Relaxed structures from a DFT study of these cases:
- an O vacancy with added H near the interface of HfO2 on Si(001)
- an O vacancy near the interface of HfO2 on Si(001)

They can include metastable forms and reference structures, such as a clean host or a free molecule. Learned potentials proposed many of the starting structures, and made any amorphous part.

A periodic cell (H5Hf39O90Si104, charge +1), relaxed in r2SCAN:
238
Lattice="10.8885 0 0 0 10.8885 0 -0.3885 -0.5417 31.6355" pbc="T T T"
O 1.313 9.336 0.146
O 1.197 4.136 0.254
Si 7.623 8.354 0.369
Si 0.154 10.476 0.409
Si 5.333 10.675 0.424
Si 2.411 3.061 0.532
Si 7.44 3.16 0.719
Si 5.824 4.957 0.719
Si -0.007 5.174 0.673
Si 2.375 8.207 0.681
Si 1.24 1.303 1.676
Si 9.313 9.46 1.677
Si 6.526 1.314 1.817
Si 9.302 4.002 1.916
Si 3.972 4.092 1.923
Si 6.693 6.774 1.892
Si 3.913 9.476 1.882
Si 1.144 6.734 1.979
Si 8.004 -0.038 3.096
Si 10.727 2.586 3.142
Si 2.547 0.001 3.176
Si 5.28 8.104 3.225
Si 10.618 8.139 3.194
Si 5.216 2.637 3.269
Si 2.59 5.426 3.276
Si 8.052 5.45 3.288
Si 9.351 1.283 4.531
Si 1.19 4 4.528
Si 1.151 9.507 4.515
Si 6.663 9.499 4.521
Si 3.876 1.299 4.623
Si 6.627 4.042 4.564
Si 3.914 6.787 4.625
Si 9.381 6.786 4.649
Si 5.292 -0.058 5.915
Si 10.695 -0.053 5.919
Si 2.527 2.679 5.949
Si 8.006 2.67 5.899
Si 5.273 5.396 5.949
Si 10.759 5.385 5.925
Si 2.517 8.154 5.916
Si 7.987 8.152 5.939
Si 1.162 1.315 7.283
Si 6.643 1.314 7.284
Si 3.903 4.038 7.311
Si 9.369 4.034 7.261
Si 1.204 6.759 7.304
Si 6.635 6.778 7.285
Si 3.91 9.486 7.269
Si 9.351 9.487 7.312
Si 2.551 -0.037 8.615
Si 10.714 2.688 8.642
Si 8.016 5.412 8.609
Si 5.256 8.12 8.638
Si 7.992 -0.041 8.672
Si 5.279 2.671 8.655
Si 2.56 5.405 8.683
Si 10.713 8.115 8.659
Si 3.888 1.307 10.004
Si 9.366 1.337 10.01
Si 1.182 4.031 10.031
Si 6.662 4.069 9.973
Si 9.356 6.74 10.019
Si 3.938 6.763 10.036
Si 1.216 9.488 9.985
Si 6.602 9.476 10.016
Si -0.125 -0.019 11.336
Si 8.024 2.738 11.342
Si 5.228 -0.05 11.375
Si 2.547 2.664 11.391
Si 5.309 5.384 11.377
Si 10.726 5.397 11.402
Si 2.567 8.139 11.363
Si 7.948 8.075 11.356
Si 6.584 1.415 12.619
Si 9.358 9.481 12.58
Si 3.939 4.021 12.726
Si 1.246 6.759 12.723
Si 1.2 1.313 12.793
Si 9.373 4.047 12.793
Si 6.629 6.716 12.805
Si 3.887 9.471 12.789
Si 7.99 0.033 13.799
Si 10.695 8.138 13.954
Si 5.279 2.685 14.13
Si 2.649 5.403 14.098
Si 5.224 8.069 14.143
Si 2.55 -0.042 14.191
Si -0.116 2.716 14.171
Si 8.005 5.359 14.203
Si 6.691 9.581 15.148
Si 9.242 1.309 15.291
Si 9.48 6.753 15.409
Si 1.127 9.408 15.429
Si 1.319 4.085 15.53
Si 3.977 1.289 15.563
Si 6.606 4.011 15.605
Si 3.926 6.711 15.645
Si 8.126 8.33 16.424
Si 10.327 10.59 16.542
Si 5.572 -0.025 16.749
Si 0.343 5.862 16.73
Si 1.989 7.611 16.668
Si 7.695 2.282 16.785
Si 2.935 2.953 16.884
Si 5.16 5.193 17.105
O 9.184 9.478 17.204
O 6.654 1.094 17.339
O 6.996 7.637 17.33
O 4.064 3.99 17.606
O 10.579 0.434 18.008
H 8.398 2.829 17.973
O 5.025 9.879 17.972
H 2.166 8.049 18.071
O 2.381 2.316 18.293
O -0.024 5.437 18.25
O 5.746 5.755 18.537
Hf 5.973 8.002 19.009
Hf 9.214 10.24 19.294
Hf 0.974 1.402 19.413
O 7.702 8.995 19.406
O 1.678 10.309 19.532
O 3.912 7.909 19.58
Hf 3.687 10.015 19.693
O 10.613 2.887 19.808
O 8.084 0.916 19.888
O 4.354 1.079 19.9
O 8.572 6.173 19.853
O 5.991 3.035 20.024
Hf 10.119 4.899 19.993
Hf 3.966 3.174 20.091
O 10.104 8.769 20.309
O 2.487 4.559 20.381
Hf 6.825 4.977 20.431
O 5.481 9.752 20.644
O 8.511 3.798 20.653
O 6.506 7.146 20.744
O 10.483 0.4 20.763
Hf 6.251 0.911 20.779
O 2.08 1.944 21.032
O 4.805 5.088 21.032
Hf 3.336 6.64 21.128
Hf 8.367 7.866 21.162
Hf 9.21 2.029 21.375
Hf 0.865 9.625 21.453
O 0.386 5.302 21.583
O 1.516 7.686 21.565
O 2.955 10.101 21.629
O 7.633 9.908 21.88
Hf 1.697 3.765 22.111
O 7.318 1.955 22.201
O 4.001 2.921 22.166
O 4.408 7.676 22.342
O 9.161 6.363 22.418
O -0.21 2.843 22.542
O 6.886 4.944 22.493
O 5.234 0.509 22.649
Hf 3.199 0.898 22.736
Hf 5.699 9.127 22.749
O 2.987 5.45 22.911
O 10.21 8.739 22.863
Hf 0.178 6.83 22.99
O 1.078 -0.195 23.247
Hf 4.977 4.556 23.185
O 7.421 7.966 23.233
O 9.247 0.783 23.395
O 2.038 2.328 23.665
Hf 8.619 9.78 23.71
Hf 7.84 6.002 23.997
Hf 0.205 1.509 24.084
Hf 6.769 1.506 24.111
O 0.937 4.902 24.179
O 1.64 7.738 24.335
O 5.862 3.23 24.377
O 6.69 10.369 24.396
O 3.303 -0.206 24.497
H 1.283 4.012 24.452
O 5.722 6.002 24.512
O 10.012 6.621 24.847
O 4.971 8.611 24.756
Hf 2.717 6.1 24.998
O 3.621 4.285 25.098
O 8.542 4.432 25.246
Hf 1.651 9.618 25.265
O 0.276 2.914 25.556
O 5.166 1.327 25.654
O 8.859 9.632 25.702
O 0.735 0.444 25.787
O 7.992 1.535 25.769
O 7.706 7.062 25.805
Hf 10.47 4.85 25.885
Hf 4.759 10.28 25.921
Hf 5.741 7.287 26.096
Hf 4.408 3.027 26.38
O 1.459 5.777 26.548
O 3.738 6.885 26.526
Hf 9.442 7.818 26.572
O 0.352 8.762 26.701
O 3.027 9.521 26.787
Hf 7.817 3.279 26.905
O 5.974 4.187 26.892
O 6.241 9.207 27.047
Hf 8.013 -0.135 27.331
O 2.535 2.708 27.337
Hf 0.505 1.843 27.38
O 9.8 3.414 27.39
O 9.905 6.027 27.555
O 9.827 0.523 27.862
O 4.506 0.298 27.97
O 7.118 1.686 28.051
O 6.164 6.736 28.1
Hf 2.412 6.716 28.169
O 8.925 8.917 28.212
O 1.443 0.249 28.553
O 3.722 5.283 28.668
Hf -0.07 9.752 28.716
O 4.763 2.944 28.759
O 7.844 4.318 28.771
Hf 3.115 9.951 28.846
Hf 5.882 4.895 28.895
O 1.615 8.493 29.004
O 0.565 2.996 29.103
Hf 10.144 4.65 29.075
O 6.93 -0.467 29.201
Hf 2.552 3.626 29.158
O 1.246 5.389 29.182
O 4.302 8.358 29.168
Hf 6.309 8.468 29.198
Hf 5.645 1.159 29.304
O 7.461 7.336 30.468
O 10.211 10.272 30.527
O 4.391 -0.1 30.62
O 2.8 2.42 30.734
O 5.358 4.863 30.797
H 7.25 2.284 30.867
O 9.792 5.146 30.943
H 2.637 6.992 31.154
O 6.045 8.973 31.544

A periodic cell (H5Hf39O90Si104, charge +1), relaxed in HSE06:
238
Lattice="10.8885 0 0 0 10.8885 0 -0.3885 -0.5417 31.6355" pbc="T T T"
O 1.331 9.35 0.173
O 1.201 4.145 0.281
Si 7.632 8.372 0.396
Si 0.163 10.478 0.421
Si 5.355 10.692 0.439
Si 2.401 3.062 0.572
Si 5.83 4.965 0.741
Si 10.874 5.178 0.663
Si 2.384 8.217 0.711
Si 7.439 3.172 0.762
Si 1.231 1.308 1.703
Si 9.322 9.472 1.7
Si 6.529 1.323 1.852
Si 9.307 4.018 1.934
Si 3.974 4.1 1.941
Si 6.692 6.789 1.908
Si 3.924 9.493 1.896
Si 1.134 6.739 1.983
Si 8.012 -0.027 3.116
Si 2.552 0.012 3.191
Si 10.723 2.597 3.16
Si 5.281 8.117 3.24
Si 10.621 8.146 3.208
Si 5.215 2.649 3.289
Si 2.586 5.438 3.282
Si 8.053 5.465 3.299
Si 9.351 1.295 4.548
Si 1.192 4.01 4.537
Si 1.155 9.515 4.524
Si 6.667 9.509 4.533
Si 3.875 1.311 4.639
Si 6.629 4.055 4.572
Si 3.911 6.798 4.631
Si 9.381 6.798 4.662
Si 5.293 -0.048 5.922
Si 10.699 -0.044 5.925
Si 8.003 2.683 5.907
Si 10.759 5.394 5.93
Si 2.517 8.163 5.922
Si 7.987 8.163 5.949
Si 2.525 2.691 5.958
Si 5.271 5.407 5.951
Si 1.162 1.324 7.289
Si 6.641 1.325 7.288
Si 3.903 4.049 7.313
Si 9.368 4.045 7.263
Si 1.204 6.768 7.306
Si 6.633 6.788 7.287
Si 3.91 9.495 7.271
Si 9.353 9.498 7.316
Si 2.552 -0.029 8.614
Si 10.711 2.697 8.641
Si 8.015 5.422 8.607
Si 5.254 8.129 8.637
Si 7.991 -0.03 8.671
Si 5.277 2.681 8.654
Si 2.559 5.416 8.682
Si 10.713 8.123 8.659
Si 3.887 1.316 10
Si 9.363 1.349 10.007
Si 1.18 4.04 10.025
Si 6.661 4.078 9.967
Si 9.355 6.749 10.014
Si 3.936 6.773 10.031
Si 1.215 9.496 9.981
Si 6.6 9.486 10.009
Si -0.128 -0.009 11.324
Si 8.019 2.748 11.336
Si 7.945 8.084 11.343
Si 5.228 -0.041 11.369
Si 2.542 2.671 11.379
Si 5.307 5.393 11.365
Si 10.723 5.405 11.394
Si 2.567 8.148 11.357
Si 6.582 1.424 12.613
Si 9.353 9.493 12.564
Si 3.937 4.026 12.706
Si 1.245 6.765 12.712
Si 1.195 1.321 12.779
Si 9.369 4.055 12.782
Si 6.627 6.726 12.788
Si 3.886 9.483 12.779
Si 7.992 0.042 13.79
Si 10.692 8.152 13.93
Si 5.267 2.691 14.115
Si 2.649 5.404 14.077
Si 5.226 8.08 14.124
Si 2.544 -0.031 14.176
Si -0.122 2.721 14.156
Si 7.998 5.369 14.183
Si 6.688 9.593 15.136
Si 9.245 1.313 15.287
Si 9.474 6.772 15.376
Si 1.12 9.419 15.405
Si 1.318 4.084 15.504
Si 3.96 1.302 15.552
Si 6.595 4.02 15.577
Si 3.928 6.716 15.61
Si 8.133 8.351 16.41
Si 1.99 7.615 16.621
Si 10.338 10.602 16.551
Si 5.555 -0.014 16.727
Si 0.341 5.873 16.671
Si 7.678 2.288 16.752
Si 2.92 2.963 16.889
Si 5.147 5.198 17.074
O 9.195 9.486 17.202
O 6.633 1.109 17.305
O 7.004 7.662 17.315
O 4.039 4.019 17.56
H 8.374 2.833 17.944
O 10.611 0.42 18.023
H 2.176 8.043 18.027
O 5.009 9.901 17.96
O -0.038 5.441 18.186
O 2.377 2.335 18.309
O 5.745 5.757 18.501
Hf 5.977 8.011 18.988
Hf 9.236 10.223 19.303
O 7.72 8.979 19.405
Hf 1.002 1.404 19.456
O 3.91 7.899 19.576
O 1.684 10.315 19.573
Hf 3.693 9.998 19.698
O 10.611 2.874 19.802
O 8.086 0.888 19.875
Hf 10.104 4.89 19.914
O 8.565 6.163 19.854
O 4.308 1.068 19.97
O 5.963 3.007 20.027
Hf 3.938 3.17 20.197
Hf 6.813 4.966 20.396
O 10.093 8.767 20.378
O 2.472 4.582 20.469
O 8.499 3.781 20.586
O 5.501 9.743 20.613
O 6.49 7.125 20.704
O 10.481 0.402 20.76
Hf 6.246 0.906 20.766
O 4.809 5.053 21.031
O 2.065 2.001 21.113
Hf 3.354 6.643 21.142
Hf 8.33 7.849 21.157
Hf 9.208 2.035 21.326
O 0.312 5.323 21.517
Hf 0.869 9.617 21.488
O 1.535 7.671 21.606
O 2.988 10.057 21.641
O 7.631 9.881 21.907
O 7.336 1.928 22.166
O 4.07 2.865 22.23
Hf 1.601 3.885 22.191
O 4.435 7.667 22.337
O 9.156 6.432 22.445
O 6.916 4.99 22.454
O 5.249 0.462 22.64
O -0.214 2.803 22.561
Hf 3.218 0.859 22.714
Hf 5.691 9.133 22.761
O 3.054 5.404 22.934
Hf 0.174 6.818 23.028
O 10.298 8.829 22.979
O 1.14 -0.038 23.149
Hf 5.056 4.517 23.184
O 7.397 7.965 23.253
O 9.192 0.763 23.46
Hf 8.612 9.726 23.743
O 2.09 2.376 23.769
O 0.87 5.063 24.041
Hf 7.84 6.009 24.02
Hf 0.121 1.474 24.103
Hf 6.823 1.495 24.095
O 6.054 3.261 24.334
O 1.688 7.722 24.383
O 6.662 10.364 24.441
O 3.297 -0.203 24.506
H 2.537 2.938 24.45
O 5.696 5.97 24.524
O 4.96 8.604 24.762
O 9.947 6.665 24.858
Hf 2.65 5.963 24.952
O 3.577 4.085 25.123
O 8.564 4.426 25.215
Hf 1.684 9.561 25.326
O 0.287 2.863 25.543
O 5.16 1.372 25.615
O 8.84 9.607 25.73
O 0.71 0.39 25.76
O 8.011 1.52 25.782
Hf 10.53 4.813 25.778
O 7.653 7.04 25.832
Hf 4.808 10.296 25.893
Hf 5.68 7.265 26.104
Hf 4.395 2.952 26.539
O 1.431 5.661 26.542
O 3.683 6.793 26.492
Hf 9.412 7.77 26.588
O 0.348 8.716 26.732
O 3.078 9.489 26.791
Hf 7.814 3.288 26.86
O 5.946 4.173 26.909
O 6.225 9.198 27.055
Hf 8.025 -0.139 27.337
O 9.796 3.389 27.347
Hf 0.488 1.816 27.382
O 2.505 2.667 27.404
O 9.905 5.989 27.512
O 9.837 0.489 27.878
O 4.505 0.336 27.952
O 7.108 1.695 28.034
Hf 2.359 6.651 28.132
O 6.129 6.727 28.116
O 8.916 8.899 28.231
O 1.444 0.207 28.537
O 7.843 4.319 28.74
O 3.684 5.254 28.688
Hf -0.058 9.717 28.723
O 4.756 2.936 28.79
Hf 3.144 9.93 28.832
Hf 5.869 4.886 28.905
Hf 10.086 4.623 29.033
O 1.658 8.458 28.989
O 0.517 2.968 29.103
O 6.943 -0.458 29.195
Hf 2.483 3.614 29.211
O 1.209 5.359 29.181
O 4.374 8.418 29.223
Hf 6.359 8.466 29.199
Hf 5.663 1.148 29.311
O 7.477 7.348 30.503
O 10.231 10.252 30.535
O 4.428 -0.065 30.641
O 2.769 2.409 30.77
O 5.381 4.847 30.813
H 7.246 2.293 30.91
O 9.788 5.108 30.922
H 2.647 7.001 31.189
O 6.08 9.004 31.577

A periodic cell (H5Hf39O90Si104, charge +1), relaxed in HSE06:
238
Lattice="10.8885 0 0 0 10.8885 0 -0.3885 -0.5417 31.6355" pbc="T T T"
O 1.327 9.356 0.171
O 1.218 4.188 0.26
Si 7.634 8.376 0.397
Si 0.15 10.474 0.416
Si 5.358 10.694 0.443
Si 2.375 3.06 0.599
Si 5.825 4.98 0.742
Si 10.858 5.187 0.657
Si 2.379 8.222 0.707
Si 7.429 3.178 0.765
Si 1.205 1.307 1.712
Si 9.319 9.472 1.707
Si 6.527 1.325 1.858
Si 9.305 4.016 1.936
Si 3.968 4.104 1.941
Si 6.693 6.795 1.915
Si 3.92 9.496 1.893
Si 1.125 6.745 1.978
Si 8.01 -0.024 3.121
Si 2.547 0.016 3.189
Si 10.711 2.597 3.173
Si 5.277 8.122 3.242
Si 10.62 8.15 3.213
Si 5.214 2.656 3.291
Si 2.578 5.443 3.279
Si 8.054 5.468 3.301
Si 1.189 4.013 4.539
Si 1.154 9.518 4.526
Si 6.663 9.512 4.536
Si 3.872 1.315 4.637
Si 9.344 1.294 4.56
Si 6.629 4.059 4.575
Si 3.906 6.801 4.631
Si 9.381 6.799 4.665
Si 5.29 -0.045 5.923
Si 10.698 -0.044 5.93
Si 7.998 2.685 5.913
Si 10.758 5.395 5.934
Si 2.515 8.165 5.924
Si 7.985 8.164 5.95
Si 2.523 2.693 5.959
Si 5.268 5.41 5.951
Si 1.162 1.325 7.29
Si 6.638 1.326 7.292
Si 3.903 4.05 7.314
Si 9.367 4.046 7.267
Si 1.204 6.769 7.309
Si 6.632 6.789 7.288
Si 3.909 9.496 7.273
Si 9.352 9.497 7.319
Si 2.551 -0.028 8.616
Si 10.711 2.696 8.644
Si 8.014 5.423 8.608
Si 5.255 8.13 8.638
Si 7.99 -0.03 8.672
Si 5.276 2.682 8.657
Si 2.56 5.416 8.684
Si 10.712 8.123 8.661
Si 3.887 1.315 10.002
Si 9.364 1.346 10.009
Si 1.181 4.039 10.025
Si 6.662 4.077 9.969
Si 9.356 6.748 10.016
Si 3.938 6.772 10.033
Si 1.216 9.496 9.983
Si 6.602 9.485 10.011
Si -0.128 -0.012 11.328
Si 8.021 2.747 11.337
Si 7.947 8.083 11.346
Si 5.23 -0.043 11.368
Si 2.542 2.67 11.381
Si 5.309 5.392 11.367
Si 10.725 5.404 11.394
Si 2.568 8.147 11.357
Si 6.585 1.421 12.611
Si 9.356 9.488 12.569
Si 3.939 4.023 12.706
Si 1.247 6.763 12.711
Si 1.197 1.319 12.781
Si 9.372 4.053 12.783
Si 6.631 6.723 12.791
Si 3.889 9.481 12.778
Si 7.994 0.041 13.79
Si 10.695 8.144 13.934
Si 5.27 2.685 14.112
Si 2.652 5.403 14.076
Si 5.23 8.079 14.124
Si 2.548 -0.034 14.176
Si -0.12 2.72 14.157
Si 8.004 5.367 14.186
Si 6.692 9.59 15.136
Si 9.248 1.31 15.287
Si 9.481 6.763 15.386
Si 1.127 9.412 15.403
Si 1.322 4.084 15.503
Si 3.966 1.297 15.551
Si 6.6 4.012 15.572
Si 3.932 6.713 15.608
Si 8.139 8.348 16.408
Si 10.344 10.596 16.544
Si 1.997 7.612 16.625
Si 5.558 -0.02 16.731
Si 0.35 5.866 16.687
Si 7.681 2.283 16.755
Si 2.926 2.962 16.882
Si 5.156 5.193 17.066
O 9.201 9.483 17.197
O 6.635 1.105 17.308
O 7.008 7.664 17.313
O 4.046 4.017 17.559
H 8.375 2.832 17.945
O 10.62 0.413 18.015
H 2.191 8.042 18.029
O 5.015 9.892 17.962
O -0.009 5.428 18.203
O 2.382 2.337 18.3
O 5.764 5.75 18.488
Hf 5.986 8.018 18.986
Hf 9.254 10.218 19.299
Hf 1.014 1.393 19.445
O 7.734 8.98 19.401
O 3.917 7.889 19.587
O 1.69 10.298 19.561
Hf 3.695 10 19.709
O 10.618 2.854 19.793
O 8.6 6.157 19.845
O 8.11 0.885 19.864
O 4.329 1.065 19.937
Hf 10.138 4.873 19.94
O 5.978 3.007 20.015
Hf 3.947 3.17 20.173
Hf 6.843 4.969 20.361
O 10.115 8.755 20.36
O 2.499 4.58 20.497
O 8.518 3.779 20.591
O 5.509 9.738 20.616
Hf 6.263 0.912 20.742
O 6.516 7.123 20.685
O 10.506 0.389 20.771
O 4.836 5.058 21.01
O 2.092 1.985 21.079
Hf 3.368 6.628 21.14
Hf 8.358 7.84 21.148
Hf 9.234 2.024 21.338
O 0.35 5.299 21.541
Hf 0.88 9.6 21.494
O 1.554 7.658 21.62
O 2.98 10.081 21.644
O 7.646 9.89 21.895
O 7.351 1.927 22.14
O 4.08 2.881 22.212
Hf 1.656 3.831 22.244
O 4.456 7.655 22.33
O 6.942 5.032 22.424
O 9.169 6.405 22.43
O 5.265 0.488 22.628
O -0.207 2.823 22.559
Hf 3.219 0.898 22.727
Hf 5.709 9.135 22.738
O 10.272 8.788 22.943
O 3.109 5.368 22.995
Hf 0.18 6.787 23.016
Hf 5.116 4.52 23.135
O 1.125 -0.16 23.243
O 7.407 7.963 23.231
O 9.237 0.779 23.434
O 2.087 2.336 23.72
Hf 8.64 9.758 23.712
Hf 7.853 6.029 24.006
Hf 0.22 1.508 24.099
Hf 6.818 1.496 24.055
O 0.889 5.06 24.065
O 6.128 3.281 24.271
O 1.698 7.706 24.398
O 6.662 10.352 24.422
O 3.318 -0.215 24.491
O 5.666 5.939 24.54
O 4.959 8.588 24.748
H 2.893 3.32 24.771
O 9.934 6.656 24.842
Hf 2.64 5.99 24.96
O 8.543 4.441 25.208
O 3.507 3.935 25.263
Hf 1.678 9.603 25.282
O 5.172 1.379 25.578
O 0.284 2.874 25.577
O 8.841 9.62 25.707
O 0.732 0.417 25.799
O 7.993 1.514 25.766
Hf 10.508 4.811 25.784
O 7.635 7.058 25.817
Hf 4.833 10.293 25.841
Hf 5.665 7.257 26.093
O 1.405 5.671 26.545
O 3.669 6.775 26.515
Hf 9.407 7.787 26.56
O 0.344 8.725 26.719
Hf 4.358 2.724 26.799
Hf 7.743 3.293 26.803
O 3.095 9.53 26.771
O 5.827 4.096 26.922
O 6.215 9.224 27.05
Hf 8.001 -0.129 27.301
O 9.721 3.386 27.337
Hf 0.426 1.825 27.405
O 2.427 2.666 27.538
O 9.863 5.997 27.494
O 4.458 0.507 27.925
O 9.803 0.481 27.884
O 7.059 1.699 28.004
Hf 2.3 6.636 28.138
O 6.088 6.728 28.108
O 8.89 8.891 28.211
O 1.41 0.212 28.554
O 7.778 4.34 28.707
O 3.599 5.24 28.749
Hf -0.075 9.712 28.714
Hf 3.134 9.961 28.778
O 4.768 2.935 28.908
Hf 5.803 4.89 28.903
Hf 9.962 4.635 29.023
O 1.67 8.475 28.972
O 0.393 2.987 29.142
O 6.941 -0.448 29.189
O 1.105 5.391 29.192
O 4.407 8.508 29.225
Hf 6.382 8.471 29.185
Hf 2.331 3.649 29.31
Hf 5.689 1.148 29.372
O 7.488 7.359 30.503
O 10.207 10.231 30.53
O 4.444 -0.037 30.655
O 2.715 2.376 30.788
O 5.391 4.899 30.824
H 7.236 2.293 30.907
O 9.734 5.099 30.932
H 2.641 7.007 31.182
O 6.087 9.012 31.584

A periodic cell (H5Hf39O90Si104, charge -1), relaxed in HSE06:
238
Lattice="10.8885 0 0 0 10.8885 0 -0.3885 -0.5417 31.6355" pbc="T T T"
O 1.42 9.42 0.167
O 6.612 9.716 0.151
O 1.244 4.199 0.349
Si 7.689 8.468 0.412
Si 0.213 10.507 0.394
Si 5.55 0.001 0.606
Si 2.448 3.109 0.57
Si 5.906 4.994 0.722
Si 0.041 5.253 0.692
Si 2.488 8.309 0.714
Si 7.542 3.23 0.825
Si 1.267 1.354 1.692
Si 9.408 9.507 1.728
Si 4.048 4.131 1.938
Si 6.74 6.843 1.89
Si 4.012 9.608 1.903
Si 6.683 1.44 2.04
Si 9.374 4.102 1.991
Si 1.227 6.818 1.984
Si 8.13 0.007 3.195
Si 2.589 0.068 3.199
Si 10.78 2.645 3.178
Si 5.33 8.175 3.234
Si 10.697 8.19 3.233
Si 2.655 5.481 3.276
Si 8.084 5.536 3.322
Si 5.269 2.733 3.365
Si 1.249 4.06 4.542
Si 9.435 1.347 4.603
Si 6.675 4.136 4.626
Si 3.965 6.851 4.635
Si 6.72 9.546 4.551
Si 1.208 9.569 4.55
Si 3.908 1.363 4.658
Si 9.426 6.853 4.678
Si 5.326 -0.013 5.928
Si 8.042 2.724 5.931
Si 10.794 5.428 5.935
Si 2.558 8.198 5.934
Si 10.758 -0.003 5.971
Si 2.56 2.737 5.98
Si 5.304 5.471 5.989
Si 8.026 8.203 5.973
Si 1.206 1.37 7.322
Si 6.666 1.36 7.299
Si 3.932 4.094 7.332
Si 9.403 4.084 7.282
Si 1.23 6.803 7.314
Si 6.668 6.838 7.32
Si 3.944 9.531 7.285
Si 9.382 9.539 7.338
Si 2.58 -0.001 8.632
Si 8.037 5.449 8.624
Si 8.003 -0.001 8.687
Si 5.294 2.708 8.666
Si 10.73 2.726 8.663
Si 2.571 5.444 8.698
Si 10.728 8.147 8.671
Si 5.273 8.166 8.661
Si 3.903 1.342 10.017
Si 9.371 1.374 10.019
Si 1.19 4.068 10.045
Si 6.672 4.103 9.975
Si 3.944 6.802 10.043
Si 9.367 6.775 10.032
Si 1.225 9.523 9.986
Si 6.611 9.517 10.035
Si -0.132 0.002 11.331
Si 8.016 2.763 11.344
Si 5.224 -0.024 11.39
Si 2.542 2.685 11.394
Si 5.306 5.409 11.37
Si 10.719 5.421 11.413
Si 7.943 8.098 11.362
Si 2.557 8.165 11.363
Si 6.576 1.443 12.621
Si 9.351 9.503 12.578
Si 3.932 4.046 12.711
Si 1.232 6.786 12.723
Si 1.183 1.329 12.785
Si 9.353 4.066 12.792
Si 6.615 6.734 12.802
Si 3.866 9.492 12.788
Si 7.971 0.044 13.79
Si 10.667 8.149 13.957
Si 5.253 2.703 14.116
Si 2.631 5.419 14.075
Si 5.192 8.076 14.129
Si 2.512 -0.036 14.185
Si -0.148 2.721 14.156
Si 7.974 5.366 14.2
Si 6.652 9.592 15.119
Si 9.216 1.311 15.286
Si 9.435 6.767 15.403
Si 1.086 9.414 15.433
Si 3.934 1.311 15.527
Si 1.286 4.1 15.48
Si 6.566 4.019 15.598
Si 3.897 6.71 15.627
Si 8.043 8.321 16.418
Si 1.952 7.598 16.638
Si 10.261 10.571 16.552
Si 5.503 -0.024 16.703
Si 0.299 5.85 16.702
Si 7.644 2.273 16.759
Si 2.863 2.953 16.85
Si 5.103 5.182 17.102
O 9.11 9.462 17.171
O 6.593 1.091 17.277
O 6.878 7.625 17.267
O 3.984 3.994 17.538
O 4.915 9.875 17.876
O 10.488 0.392 18.012
H 8.335 2.802 17.957
H 2.153 8.016 18.041
O 2.249 2.298 18.205
O -0.07 5.37 18.194
O 5.679 5.718 18.534
Hf 5.938 7.934 19.039
O 7.708 8.856 19.341
Hf 9.149 10.184 19.31
Hf 0.941 1.348 19.413
O 1.63 10.266 19.433
O 3.869 7.841 19.56
Hf 3.637 9.967 19.633
O 10.499 2.778 19.75
O 8.511 6.062 19.819
O 8.013 0.858 19.871
O 4.265 1.042 19.858
Hf 10.054 4.789 19.938
O 5.925 2.981 20.04
Hf 3.884 3.149 20.195
O 10.099 8.68 20.23
O 2.443 4.54 20.472
Hf 6.788 4.897 20.52
O 5.485 9.677 20.494
O 8.458 3.719 20.681
O 10.442 0.317 20.754
Hf 6.164 0.915 20.758
O 6.485 7.07 20.768
O 2.028 1.957 21.002
O 4.778 5.01 21.089
Hf 3.318 6.578 21.147
Hf 8.378 7.787 21.143
Hf 9.156 1.944 21.371
Hf 0.804 9.508 21.417
O 0.283 5.217 21.511
O 2.843 10.031 21.532
O 1.482 7.572 21.555
O 7.706 9.773 21.761
O 7.266 1.868 22.212
O 3.989 2.811 22.192
Hf 1.6 3.754 22.254
O 4.354 7.684 22.319
O 9.069 6.272 22.401
O 5.119 0.319 22.469
O -0.276 2.774 22.539
O 6.834 4.777 22.584
Hf 3.144 0.793 22.675
Hf 5.684 9.097 22.669
O 10.158 8.651 22.762
O 3.02 5.347 22.944
Hf 0.111 6.703 22.977
O 0.989 -0.315 23.246
O 7.402 7.94 23.239
Hf 4.942 4.384 23.3
O 9.186 0.753 23.393
O 1.984 2.203 23.619
Hf 8.617 9.691 23.64
O 0.818 5.006 24.037
Hf 7.774 5.98 24.029
Hf 0.175 1.464 24.113
O 6.739 10.457 24.179
O 3.305 -0.41 24.321
Hf 7.098 1.507 24.252
O 1.587 7.665 24.318
O 5.65 2.868 24.447
O 5.669 5.938 24.51
O 5.07 8.678 24.696
O 9.871 6.64 24.811
Hf 2.584 5.921 24.938
O 3.66 4.206 25.181
O 8.489 4.396 25.209
Hf 1.631 9.557 25.166
O 0.241 2.867 25.535
O 8.773 9.625 25.64
H 3.726 1.244 25.653
O 0.776 0.407 25.778
O 8.389 1.653 25.816
Hf 10.465 4.802 25.759
O 7.589 7.021 25.844
Hf 4.778 10.413 25.822
O 6.041 1.062 26.142
Hf 5.614 7.31 26.053
Hf 4.408 2.822 26.404
O 3.594 6.866 26.442
O 1.375 5.605 26.527
Hf 9.352 7.8 26.535
O 0.287 8.741 26.659
O 3.059 9.521 26.681
O 5.985 4.123 26.894
Hf 7.841 3.321 26.996
O 6.128 9.199 27.008
Hf 7.915 -0.009 27.232
Hf 0.477 1.847 27.361
O 2.484 2.71 27.372
O 9.842 3.485 27.377
O 9.9 6.055 27.506
O 9.809 0.49 27.833
O 4.409 0.407 28.007
Hf 2.26 6.63 28.067
O 5.99 6.777 28.096
O 7.317 1.822 28.248
O 8.838 8.914 28.169
O 1.388 0.218 28.546
Hf -0.153 9.74 28.642
Hf 3.047 9.925 28.623
O 4.729 2.978 28.733
O 3.645 5.327 28.704
O 7.848 4.476 28.762
Hf 5.806 4.908 28.836
O 1.618 8.425 28.888
Hf 10.098 4.694 29.045
O 6.904 -0.407 29.075
O 0.519 2.99 29.117
Hf 6.357 8.531 29.107
Hf 2.494 3.623 29.159
O 1.184 5.377 29.202
Hf 5.653 1.203 29.293
O 4.429 8.713 29.408
O 7.452 7.48 30.506
O 10.221 10.209 30.519
O 2.773 2.458 30.759
O 5.425 4.816 30.788
O 4.784 0.328 30.918
H 7.403 2.285 31.019
O 9.82 5.159 30.963
H 2.746 7.071 31.205
